Relaxed surfaces of Al7Ti3 (C2/m)

Miller indices refer to the conventional cell with roughly a = 9.7 Å, b = 5.6 Å, c = 11.7 Å, beta = 98.9°. A slab's termination, or an adsorbate's site, needn't be the most stable one. Unless it was free, the lattice is the bulk crystal's, which may come from another functional.

A (001) slab (14 Al and 6 Ti atoms), relaxed in RPBE:
20
Lattice="5.6639 0 0 -2.832 4.9285 0 0 0 24.0593" pbc="T T F"
Al 0 0.189 7.194
Al -1.414 2.66 7.162
Al 1.414 2.66 7.162
Ti 2.832 0.193 7.503
Al 2.832 1.843 9.616
Ti 0 1.814 9.7
Al -1.397 4.265 9.686
Al 1.397 4.265 9.686
Ti 2.832 3.408 11.865
Al 1.427 0.916 12.03
Al 4.237 0.916 12.03
Ti 0 3.353 12.195
Ti 0 0.018 14.36
Al 1.435 2.495 14.373
Al 4.229 2.495 14.373
Al 0 4.918 14.443
Ti 2.832 1.639 16.556
Al 0 1.643 16.866
Al -1.418 4.101 16.897
Al 1.418 4.101 16.897

A (001) slab with H added as an adsorbate (14 Al, 1 H and 6 Ti atoms), relaxed in RPBE with the first 12 atoms held:
21
Lattice="5.6639 0 0 -2.832 4.9285 0 0 0 24.0593" pbc="T T F"
Al 0 0.189 5.944
Al -1.414 2.66 5.912
Al 1.414 2.66 5.912
Ti 2.832 0.193 6.253
Ti 0 1.814 8.45
Al 2.832 1.843 8.366
Al -1.397 4.265 8.436
Al 1.397 4.265 8.436
Ti 2.832 3.408 10.615
Al 1.427 0.916 10.78
Al 4.237 0.916 10.78
Ti 0 3.353 10.945
Ti -0.01 0.023 13.147
Al -1.436 2.5 13.122
Al 1.47 2.481 13.081
Al -0.001 4.917 13.196
Ti 2.878 1.62 15.333
Al 0.045 1.667 15.542
Al -1.439 4.116 15.616
Al 1.429 4.056 15.587
H 4.213 0.816 16.498

A (001) slab with N added as an adsorbate (14 Al, 1 N and 6 Ti atoms), relaxed in RPBE with the first 12 atoms held:
21
Lattice="5.6639 0 0 -2.832 4.9285 0 0 0 24.0593" pbc="T T F"
Al 0 0.189 5.944
Al -1.414 2.66 5.912
Al 1.414 2.66 5.912
Ti 2.832 0.193 6.253
Ti 0 1.814 8.45
Al 2.832 1.843 8.366
Al -1.397 4.265 8.436
Al 1.397 4.265 8.436
Ti 2.832 3.408 10.615
Al 1.427 0.916 10.78
Al 4.237 0.916 10.78
Ti 0 3.353 10.945
Al -1.438 2.517 13.077
Al 1.432 2.515 13.118
Ti 0.008 0.046 13.165
Al 2.829 0.009 13.18
Ti 2.989 1.74 15.444
Al 1.479 4.14 15.429
Al 0.21 1.673 15.76
Al -1.296 4.275 15.776
N -1.321 2.518 16.462

A (001) slab with N added as an adsorbate (14 Al, 1 N and 6 Ti atoms), relaxed in RPBE with the first 12 atoms held:
21
Lattice="5.6639 0 0 -2.832 4.9285 0 0 0 24.0593" pbc="T T F"
Al 0 0.189 5.944
Al -1.414 2.66 5.912
Al 1.414 2.66 5.912
Ti 2.832 0.193 6.253
Ti 0 1.814 8.45
Al 2.832 1.843 8.366
Al -1.397 4.265 8.436
Al 1.397 4.265 8.436
Ti 2.832 3.408 10.615
Al 1.427 0.916 10.78
Al 4.237 0.916 10.78
Ti 0 3.353 10.945
Ti 0 0.024 13.12
Al -1.436 2.507 13.125
Al 1.437 2.507 13.125
Al 2.832 0.01 13.15
Al 0.002 1.638 15.391
Ti 2.834 1.739 15.45
Al -1.349 4.156 15.772
Al 1.352 4.156 15.77
N 2.833 3.263 16.526
